Relaxed structures: amorphous Hf67Mg33 oxynitride with 13% N

A learned potential made each cell by melting and quenching, and DFT then relaxed it at 0 K.

A cell of the glass, with its volume free (Hf26Mg13N8O53), relaxed in r2SCAN+rVV10:
100
Lattice="10.6785 0 0 0 10.6785 0 0 0 10.6785" pbc="T T T"
Hf 5.202 5.399 0.146
O 9.28 0.82 0.229
N 1.207 3.444 0.339
N 6.103 1.054 0.447
O 3.827 3.721 0.387
Hf 10.474 9.804 0.742
Hf 4.569 10.099 0.652
O 7.093 6.1 0.795
O 0.822 0.951 0.885
N 9.639 5.221 0.88
O 6.056 8.715 0.895
N 8.696 8.79 0.871
O 8.032 2.957 1.255
Hf 2.443 2.087 1.419
O 1.697 6.671 1.487
Mg 8.994 6.931 1.469
Hf 0.667 4.885 1.75
O 4.498 6.521 1.755
Mg 9.717 1.884 1.879
O 5.647 4.274 2.173
Hf 6.234 2.284 2.289
Mg 7.742 9.942 2.317
O 3.761 9.345 2.388
Hf 6.344 7.108 2.548
O 0.62 9.228 2.487
N 4.295 1.494 2.747
Mg 8.523 4.357 2.682
O 10.295 3.395 2.912
Hf 2.318 8.038 2.899
O 2.39 3.804 3.073
O 9.417 0.466 3.2
Hf 4.04 5.076 3.183
O 8.146 6.339 3.188
O 1.56 1.4 3.291
O 6.857 0.68 3.38
O 6.574 8.824 3.523
Mg 5.099 10.31 3.636
O 0.153 5.698 3.754
O 7.46 3.072 3.957
O 3.046 6.627 4.097
O 5.587 6.183 4.236
Hf 0.582 10.523 4.183
Hf 3.216 2.063 4.382
O 1.763 8.925 4.642
O 4.574 3.794 4.682
Hf 0.481 3.892 4.705
Hf 8.359 1.266 4.847
Mg 9.299 6.487 4.818
Mg 6.635 4.557 4.992
Mg 6.603 8.838 5.464
O 4.705 9.783 5.495
O 1.942 0.644 5.61
O 9.805 10.5 5.636
N 9.715 2.709 5.692
Mg 4.23 6.942 5.656
O 2.128 3.236 5.786
O 8.273 5.225 5.947
O 8.318 7.928 5.929
O 7.173 0.094 6.132
O 4.303 1.819 6.196
Mg 2.79 9.608 6.171
O 0.194 5.248 6.324
Hf 4.23 3.942 6.706
O 3.154 5.561 6.686
O 5.714 7.593 6.797
O 5.943 4.813 6.934
O 0.292 8.31 7.095
Hf 5.318 0.268 7.153
Hf 1.41 6.638 7.191
O 3.053 7.976 7.201
Hf 9.272 9.23 7.186
Hf 2.067 1.751 7.325
Hf 7.36 6.411 7.343
Hf 9.603 3.922 7.364
O 3.327 0.074 7.809
O 0.776 3.255 8.199
O 6.047 1.673 8.398
O 3.422 3.06 8.391
O 8.523 5.255 8.549
O 8.451 7.795 8.454
O 0.868 0.699 8.585
Hf 4.531 7.793 8.601
O 5.685 9.539 8.813
O 8.285 10.262 8.828
O 1.219 6.085 8.994
N 8.959 2.805 9.132
O 6.189 6.829 9.28
Mg 2.252 10.202 9.414
Mg 2.252 4.429 9.488
O 3.712 6.129 9.638
Hf 7.682 1.292 9.716
Hf 0.116 2.094 9.843
Hf 4.734 2.299 9.912
Hf 7.373 8.618 9.921
O 6.225 3.856 10
O 3.514 8.776 10.121
O 0.892 8.933 10.127
Mg 2.02 7.315 10.328
Hf 8.212 4.444 10.366
N 3.336 0.94 10.591

A cell of the glass, with its volume free (Hf26Mg13N8O53), relaxed in r2SCAN+rVV10:
100
Lattice="10.6218 0 0 0 10.6218 0 0 0 10.6218" pbc="T T T"
O 10.124 10.259 0.011
O 4.724 6.963 0.149
O 7.975 7.984 0.399
O 9.694 2.595 0.541
N 7.598 0.518 0.814
Hf 3.108 2.46 0.945
Mg 5.565 10.4 0.897
Mg 3.929 5.373 1.108
Hf 6.556 6.646 1.102
Mg 0.641 6.909 1.094
Hf 1.24 10.136 1.308
O 1.203 3.908 1.448
Hf 8.74 9.561 1.428
N 4.942 1.679 1.45
N 6.666 4.354 1.473
O 2.969 9.022 1.565
Hf 6.896 2.313 1.914
O 2.417 6.389 1.905
N 1.875 1.288 2.017
O 0.007 8.539 2.13
O 3.644 3.87 2.264
Hf 0.062 2.395 2.372
O 5.595 8.806 2.359
O 10.148 0.339 2.483
O 5.06 6.251 2.63
O 7.639 6.598 2.758
Hf 3.669 7.777 2.98
O 8.67 2.435 3.168
Hf 2.149 4.694 3.358
O 8.38 9.094 3.396
Mg 4.403 2.224 3.532
Hf 6.552 5.005 3.606
O 6.582 0.518 3.776
O 6.237 2.998 3.834
O 0.143 5.971 3.864
O 1.887 8.946 4.049
N 0.719 3.348 4.095
Hf 8.984 7.016 4.146
Hf 10.518 9.782 4.133
Hf 6.441 9.209 4.23
O 2.863 6.365 4.413
O 3.442 3.588 4.741
Hf 7.805 1.728 4.822
O 4.496 8.458 4.829
O 3.746 0.845 4.913
N 8.285 5.198 4.938
Mg 2.148 2.21 5.105
Mg 1.15 7.193 5.118
O 1.045 0.534 5.194
O 5.48 5.526 5.272
Hf 10.226 4.482 5.376
O 7.46 7.804 5.425
N 10.068 8.304 5.437
O 9.191 0.275 5.47
Hf 2.675 9.908 5.736
O 9.21 2.777 6.075
Hf 4.002 6.785 6.06
Mg 4.933 3.78 6.226
Mg 5.233 0.907 6.333
O 6.612 2.394 6.342
O 6.736 10.109 6.264
O 0.733 5.699 6.497
Mg 7.056 6.121 6.487
O 2.292 7.913 6.573
Hf 8.636 9.133 6.734
Hf 10.524 1.293 6.916
O 1.331 2.776 6.86
O 4.174 10.044 7.117
O 3.638 5.083 7.251
O 5.507 7.203 7.363
O 4.071 2.16 7.535
O 1.608 10.604 7.559
Hf 7.912 3.437 7.672
O 6.121 4.507 7.794
O 8.605 5.352 7.83
Mg 5.796 9.116 7.951
O 9.473 10.596 8.104
Hf 2.607 3.56 8.176
Hf 1.3 6.704 8.204
O 10.178 7.844 8.199
O 7.629 8.334 8.268
O 9.74 2.532 8.475
Hf 3.351 0.492 8.69
O 3.275 7.092 8.707
Hf 4.95 5.907 8.852
Mg 0.421 9.509 9.021
O 1.374 4.877 9.085
O 7.307 2.492 9.347
Hf 8.658 6.831 9.269
O 2.479 2.175 9.638
N 4.721 9.848 9.666
O 6.827 5.877 9.823
Hf 8.901 1.266 9.932
O 4.199 4.319 9.987
O 1.318 7.862 10.058
O 2.096 10.222 10.068
Mg 6.162 3.813 10.165
Hf 3.345 8.439 10.254
Mg 0.053 4.17 10.404
O 9.908 5.973 10.574

A cell of the glass, with its volume free (Hf26Mg13N8O53), relaxed in r2SCAN+rVV10:
100
Lattice="10.6125 0 0 0 10.6125 0 0 0 10.6125" pbc="T T T"
Mg 8.818 2.173 0.234
Mg 0.904 4.236 0.3
O 2.225 5.754 0.327
O 4.53 7.531 0.322
Hf 9.109 9.632 0.263
Hf 1.044 0.987 0.399
N 4.543 0.44 0.713
O 10.048 5.426 0.895
O 7.048 6.423 0.86
Hf 0.445 7.216 0.888
O 6.992 9.13 1.004
Hf 3.508 9.155 1.012
Hf 4.03 2.547 1.078
O 4.519 4.646 1.092
O 7.806 3.833 1.204
O 10.372 2.665 1.448
Hf 6.488 0.485 1.582
O 2.083 7.914 1.747
O 9.559 8.255 1.736
O 8.62 0.543 1.797
Mg 3.308 6.217 2.099
O 5.776 2.372 2.173
Hf 6.266 4.91 2.226
O 0.898 0.234 2.257
Mg 7.749 7.662 2.283
Hf 9.422 4.232 2.517
O 3.07 2.24 2.858
O 3.772 9.456 2.99
N 5.211 6.609 3.142
O 8.149 5.742 3.208
Hf 9.994 1.128 3.315
O 6.112 10.458 3.468
Mg 2.417 0.188 3.591
O 0.407 4.263 3.623
O 8.707 2.701 3.734
N 2.772 5.295 3.803
Mg 5.027 1.555 3.888
O 7.242 8.304 4.09
Hf 5.127 8.463 4.105
O 6.11 4.204 4.154
Hf 2.237 3.394 4.34
O 10.186 7.172 4.532
Mg 0.968 5.857 4.626
O 9.336 10.317 4.57
O 0.935 1.675 4.666
Hf 4.526 5.489 4.852
O 1.578 9.702 5.018
O 3.547 1.021 5.137
Hf 8.192 6.706 5.085
O 6.45 1.536 5.321
Hf 7.581 3.208 5.395
Hf 7.39 10.192 5.396
O 3.835 3.64 5.572
O 3.876 7.407 5.558
Hf 10.52 8.831 5.614
O 6.235 6.411 5.973
O 5.652 9.294 6.027
Hf 1.912 0.701 6.331
O 1.008 4.723 6.264
N 8.504 5.052 6.34
O 8.586 8.271 6.352
Mg 4.791 2.095 6.485
O 9.029 2.409 6.51
O 8.107 0.094 7.127
O 6.275 3.571 7.09
O 0.494 7.567 7.205
Hf 10.013 3.938 7.325
Hf 4.401 8.301 7.313
O 0.393 10.153 7.288
O 0.758 2.209 7.516
O 3.087 9.845 7.514
O 3.2 1.689 7.681
Hf 6.818 5.484 7.653
Mg 1.641 5.987 7.719
Mg 9.719 0.955 7.824
O 5.688 1.17 8.001
Mg 9.25 7.835 8.226
O 3.271 4.861 8.265
O 5.396 6.893 8.469
Hf 2.246 3.185 8.585
O 2.839 7.419 8.562
Hf 1.443 8.939 8.638
Mg 6.956 10.467 8.592
O 0.614 4.545 8.906
Hf 6.46 2.779 9.019
O 7.999 6.508 8.958
O 5.302 9.388 9.031
O 8.486 3.557 9.065
Hf 4.096 0.486 9.2
O 8.001 9.008 9.31
O 5.975 4.733 9.468
O 4.544 2.585 9.701
N 10.012 0.652 9.935
Hf 4.044 5.773 9.858
N 10.561 8.255 9.883
Hf 6.514 7.785 10.054
O 7.154 1.226 10.229
N 2.326 10.112 10.159
Mg 8.262 5.152 10.387
N 2.142 2.635 10.538

A cell of the glass, with its volume free (Hf27Mg13N8O55), relaxed in r2SCAN+rVV10:
103
Lattice="10.8041 0 0 0 10.8041 0 0 0 10.8041" pbc="T T T"
Hf 3.56 0.304 0.072
Hf 8.523 1.48 0.068
Mg 2.049 5.609 0.122
O 5.371 10.252 0.144
O 1.939 1.745 0.349
O 3.167 3.985 0.325
Hf 5.153 3.429 0.398
O 3.526 6.917 0.543
Hf 9.914 7.333 0.674
Mg 9.787 4.357 1.004
O 0.299 9.172 0.983
Hf 0.456 0.477 1.074
O 8.061 0.099 1.446
O 5.567 5.191 1.378
Hf 6.726 9.355 1.405
N 10.007 2.232 1.481
O 0.905 4.787 1.54
O 2.488 10.031 1.51
O 4.35 2.135 1.864
Hf 2.219 3.143 2.037
O 5.262 8.203 2.236
O 8.389 8.382 2.205
O 8.942 5.635 2.326
Hf 4.326 6.345 2.547
O 0.097 7.306 2.62
O 3.153 4.738 2.89
Hf 1.25 8.977 2.854
O 1.67 1.434 2.996
O 10.633 10.682 2.965
O 6.207 10.472 3.124
O 2.562 7.363 3.209
Mg 8.717 10.196 3.231
Mg 7.648 4.558 3.426
Hf 1.235 5.697 3.485
Hf 5.107 1.373 3.645
Hf 10.317 2.062 3.645
O 0.967 3.651 3.834
Hf 9.031 7.187 3.781
O 6.415 2.973 3.902
O 3.795 10.555 3.905
Hf 5.066 8.947 4.149
O 9.031 3.473 4.349
O 5.113 6.771 4.323
O 8.725 0.925 4.462
O 9.455 8.885 4.811
O 1.267 9.441 4.841
Hf 2.15 0.446 4.927
O 10.597 6.269 4.875
O 3.584 2.1 5.04
N 7.829 6.005 4.987
O 2.247 5.318 5.28
O 6.675 8.725 5.298
O 6.009 0.871 5.49
Hf 7.565 2.337 5.511
N 0.498 1.597 5.629
Mg 10.023 10.606 5.667
Hf 1.859 3.459 5.791
O 4.004 8.581 5.809
Mg 3.324 6.754 5.895
Hf 6.429 6.862 6.2
Mg 0.298 8.109 6.248
Hf 9.357 5.282 6.275
Mg 7.027 10.216 6.493
O 4.84 5.854 6.676
O 0.278 4.075 6.833
O 2.775 0.2 6.853
N 8.551 3.512 6.886
O 8.723 0.672 7.037
Hf 4.646 1.429 6.987
O 2.025 7.626 7.277
N 6.09 2.829 7.392
O 3.198 3.099 7.43
O 10.764 9.796 7.404
Hf 10.096 2.32 7.464
O 10.08 6.746 7.493
Mg 4.713 4.331 7.683
Hf 3.516 9.076 7.709
N 5.256 10.449 7.739
O 7.524 5.768 7.756
O 7.692 8.769 7.863
Mg 1.348 0.087 8.255
Mg 0.962 6.439 8.47
O 0.952 1.94 8.567
Hf 7.411 3.783 8.602
Hf 9.229 9.963 8.727
N 4.805 7.849 8.76
Mg 8.636 6.935 8.863
O 1.903 4.878 9.1
O 9.093 2.711 9.248
Hf 6.173 9.425 9.157
Hf 2.396 3.013 9.369
O 5.467 4.736 9.495
N 2.644 9.997 9.497
O 7.632 0.075 9.593
O 4.211 2.009 9.768
O 9.29 8.43 9.951
O 10.209 0.332 10.117
Hf 5.22 6.642 10.277
O 9.229 5.737 10.41
O 0.864 7.051 10.405
O 7.019 2.875 10.726
O 6.73 7.886 10.684
Mg 2.057 8.54 10.792

A cell of the glass, with its volume free (Hf26Mg13N8O53), relaxed in r2SCAN+rVV10:
100
Lattice="10.6834 0 0 0 10.6834 0 0 0 10.6834" pbc="T T T"
O 9.156 2.277 0.387
O 8.817 10.348 0.421
O 0.922 7.499 0.592
O 2.622 5.017 0.716
N 5.03 6.616 0.829
O 1.143 10.633 0.851
O 4.067 0.298 0.989
Hf 4.996 8.706 0.97
O 7.384 4.952 1.628
O 6.421 2.094 1.728
Hf 1.767 8.976 1.663
Hf 8.053 0.991 1.767
O 10.386 4.434 1.861
Hf 4.295 4.775 1.897
O 8.087 7.802 1.944
Hf 9.039 6.107 2.096
O 6.262 10.104 2.165
Mg 1.44 5.337 2.342
O 3.797 2.828 2.401
O 3.507 8.608 2.523
Hf 4.864 1.086 2.655
Mg 7.131 3.512 2.959
O 8.699 2.37 3.063
O 3.161 5.767 3.23
O 0.135 6.663 3.166
Hf 7.316 8.861 3.447
O 8.674 10.431 3.434
O 0.841 9.328 3.539
O 0.457 1.644 3.726
O 5.861 7.435 3.688
Mg 2.368 2.266 3.778
Hf 10.146 3.505 3.83
O 5.688 4.531 3.841
O 3.377 0.579 3.863
O 1.404 4.003 3.854
O 8.526 5.025 3.859
Mg 3.94 7.348 4.009
O 6.14 1.976 4.47
Hf 10.365 0.054 4.569
Hf 6.896 6.035 4.734
O 8.416 7.563 4.749
Hf 0.592 7.673 4.808
Mg 2.686 4.836 5.029
O 6.248 9.877 4.971
Mg 2.816 10.074 5.216
O 2.538 8.142 5.28
O 3.436 2.842 5.582
Hf 5.349 3.488 5.741
Hf 7.088 0.777 5.814
O 9.038 1.165 5.759
O 4.312 5.721 5.765
O 10.008 3.695 5.855
O 1.285 6.037 6.006
N 10.194 8.974 6.029
N 1.081 0.56 6.324
O 6.897 4.77 6.331
O 6.536 7.343 6.392
Mg 5.474 9.122 6.658
Hf 8.458 8.027 6.821
O 3.913 10.504 6.854
O 6.193 2.024 7.088
Hf 10.418 2.043 7.101
Mg 2.574 7.121 7.113
Hf 2.834 1.564 7.22
Hf 0.254 4.876 7.303
O 7.338 9.802 7.33
O 9.384 6.301 7.508
N 1.517 3.219 7.572
Hf 5.172 6.13 7.591
O 4.277 7.974 7.661
O 4.873 4.054 7.764
Hf 0.3 9.855 7.819
Mg 8 4.903 7.975
O 9.558 3.564 8.422
O 1.348 8.139 8.376
N 9.738 0.699 8.553
O 3.345 5.886 8.689
O 9.335 8.624 8.737
Mg 3.272 9.286 8.674
O 6.792 6.317 8.797
O 1.963 0.091 8.863
N 3.62 2.115 9.095
Hf 5.598 2.673 9.117
Mg 8.392 2.213 9.274
N 0.775 5.295 9.287
O 7.251 3.823 9.436
Hf 2.578 4.015 9.36
Hf 7.754 9.983 9.427
O 6.837 1.084 9.536
Hf 10.548 7.077 9.619
O 6.178 9.047 10.074
N 1.277 2.683 10.548
Mg 3.092 6.725 10.468
Mg 10.39 0.807 10.554
Hf 2.59 1.09 10.555
Hf 10.351 3.903 10.586
O 5.012 4.051 10.639
Hf 6.533 5.485 10.614
O 3.238 8.716 10.587
O 9.178 5.959 10.666

A cell of the glass, with its volume free (Hf27Mg13N8O55), relaxed in r2SCAN+rVV10:
103
Lattice="10.8246 0 0 0 10.8246 0 0 0 10.8246" pbc="T T T"
Hf 3.81 2.798 0.126
O 7.879 1.202 0.482
Hf 0.342 3.302 0.47
O 5.019 7.324 0.612
O 9.701 10.011 0.566
O 5.543 2.108 0.665
Hf 7.155 3.248 0.78
O 10.308 7.639 0.921
O 0.081 1.27 1.045
O 9.145 3.818 1.059
O 6.058 4.882 1.084
Mg 6.463 8.517 1.17
O 1.674 9.639 1.274
O 2.848 1.337 1.362
Hf 4.222 5.688 1.636
O 2.324 6.573 1.596
O 5.96 10.271 1.903
O 3.447 3.772 2.157
O 7.573 7.417 2.348
Hf 10.791 10.353 2.261
Hf 7.574 0.526 2.493
Mg 2.203 8.269 2.544
O 0.633 3.387 2.57
O 7.434 2.624 2.655
Mg 1.245 5.341 2.759
O 10.161 5.662 2.899
Hf 9.575 7.534 2.89
Hf 2.521 2.246 3.122
Hf 9.265 3.793 3.115
N 8.93 9.937 3.207
O 0.476 8.631 3.409
O 4.874 6.009 3.667
O 0.942 0.616 3.841
O 3.972 1.184 3.946
O 7.794 4.817 4.01
O 3.327 8.875 4.005
Hf 6.817 6.7 4.103
O 9.161 1.992 4.213
O 6.717 0.302 4.292
O 2.098 5.976 4.303
Hf 4.828 10.222 4.252
N 8.755 7.309 4.894
O 6.133 8.53 4.892
Mg 3.496 7.098 4.997
Hf 0.141 2.08 5.102
N 2.043 2.969 5.078
Mg 1.075 9.563 5.06
O 10.324 4.136 5.215
Hf 8.106 9.535 5.167
Mg 7.351 1.792 5.444
Mg 5.022 4.579 5.386
Mg 3.722 1.844 5.894
Hf 1.525 4.875 5.878
Hf 8.357 4.881 5.993
O 10.062 9.466 6.015
N 6.493 5.831 6.09
O 4.535 10.73 6.135
O 5.462 2.786 6.163
O 0.811 6.917 6.424
O 7.73 0.168 6.536
O 3.558 5.284 6.467
O 7.926 3.163 6.813
O 3.738 7.929 6.835
O 10.786 1.41 6.895
Hf 9.65 7.597 6.879
O 1.779 9.79 6.933
Hf 5.765 7.464 7.151
N 7.699 8.313 7.309
O 2.823 1.453 7.617
O 9.348 5.618 7.587
Mg 10.722 10.374 7.683
N 1.555 4.312 7.911
Hf 1.742 7.947 7.883
Hf 3.593 10.442 7.895
Hf 6.301 2.885 8.094
Hf 1.112 2.387 8.292
Hf 7.194 10.068 8.256
O 5.282 9.266 8.474
Hf 3.373 5.038 8.554
N 10.667 8.139 8.716
O 5.224 6.391 8.768
O 6.455 1.117 8.859
O 4.546 3.37 8.921
O 9.098 10.353 8.869
O 0.681 0.42 9.313
O 2.536 6.76 9.321
O 2.683 9.284 9.397
Hf 9.349 4.864 9.46
N 10.084 2.824 9.555
O 7.35 4.025 9.554
Mg 4.193 7.931 9.744
O 3.962 0.589 9.926
O 8.322 6.509 10.13
O 1.915 2.535 10.208
Hf 9.212 8.408 10.203
Hf 9.591 0.881 10.253
Mg 6.434 5.955 10.265
O 7.227 9.259 10.324
O 0.217 5.173 10.562
Hf 2.133 0.123 10.676
Mg 5.869 0.336 10.733
O 3.577 4.813 10.682
Mg 1.121 6.873 10.817
